Relaxed crystal structures

MnPd2 (Cmmm), relaxed in r2SCAN:
{"group": "Cmmm", "cell": {"a": 3.98, "b": 11.888, "c": 3.764}, "sites": [["Mn", "4i", 0, 0.3381, 0], ["Pd", "2a", 0, 0, 0], ["Pd", "2c", 0.5, 0, 0.5], ["Pd", "4j", 0, 0.1695, 0.5]]}
